Relaxed point defects in TiRhGe (Pnma)

Each is one defect in a periodic cell, named by the atoms that it adds and removes. Nearby atoms may have rearranged, and its site needn't be the most stable one. Unless it was free, the lattice is the bulk crystal's, which may come from another functional.

One interstitial O atom (Ge8ORh8Ti8), relaxed in r2SCAN with the lattice free:
25
Lattice="12.7494 0.018 0.0446 -19.1184 3.8772 -0.0673 19.1506 0.0262 7.5072" pbc="T T T"
O -12.36 3.8 -0.035
Rh -4.213 2.846 0.41
Rh -10.496 2.897 0.387
Ge -8.012 2.881 0.806
Ge -1.823 2.913 0.972
Ti 0.202 0.849 1.461
Ti 6.587 1.097 1.507
Ti 3.392 1.043 2.332
Ti 9.791 0.881 2.437
Ge -4.709 2.915 2.83
Ge 1.581 2.898 2.831
Rh -0.877 2.894 3.169
Rh 5.468 2.949 3.229
Rh 7.338 0.98 4.205
Rh 13.742 0.978 4.255
Ge 17.559 0.963 4.597
Ge 11.311 1.014 4.681
Ti 3.116 3.071 5.019
Ti 9.449 2.815 5.082
Ti 6.213 2.824 5.965
Ti 12.62 3.022 6.013
Ge 14.721 1.041 6.403
Ge 20.807 0.961 6.612
Rh 17.074 1.034 7.041
Rh 23.227 0.969 7.053
